Relaxed point defects in WNiB (Pnma)

Each is one defect in a periodic cell, named by the atoms that it adds and removes. Nearby atoms may have rearranged, and its site needn't be the most stable one. Unless it was free, the lattice is the bulk crystal's, which may come from another functional.

One interstitial H atom (B8HNi8W8), relaxed in r2SCAN with the lattice free:
25
Lattice="0 6.523 0 5.7203 -9.7845 -0.0131 0.0156 9.7845 -6.64" pbc="T T T"
Ni 0.85 13.847 -6.257
Ni 0.854 10.586 -6.248
B 4.421 7.324 -5.78
B 4.381 4.063 -5.689
W 2.708 5.7 -5.53
W 2.708 8.948 -5.53
W 5.558 -0.84 -4.464
W 5.558 2.442 -4.464
B 1.558 4.063 -4.198
B 1.564 7.324 -4.203
Ni 3.704 0.801 -3.716
Ni 3.676 4.063 -3.698
Ni 2.033 2.423 -2.956
Ni 2.033 5.702 -2.956
B 4.162 -0.845 -2.492
B 4.162 2.447 -2.492
W 0.191 4.063 -2.234
W 0.171 7.324 -2.215
W 2.995 -2.46 -1.134
W 2.998 0.801 -1.137
B 1.311 -0.82 -0.884
B 1.311 2.422 -0.884
H 4.897 -5.722 -0.642
Ni 4.88 -7.398 -0.415
Ni 4.88 -4.045 -0.415
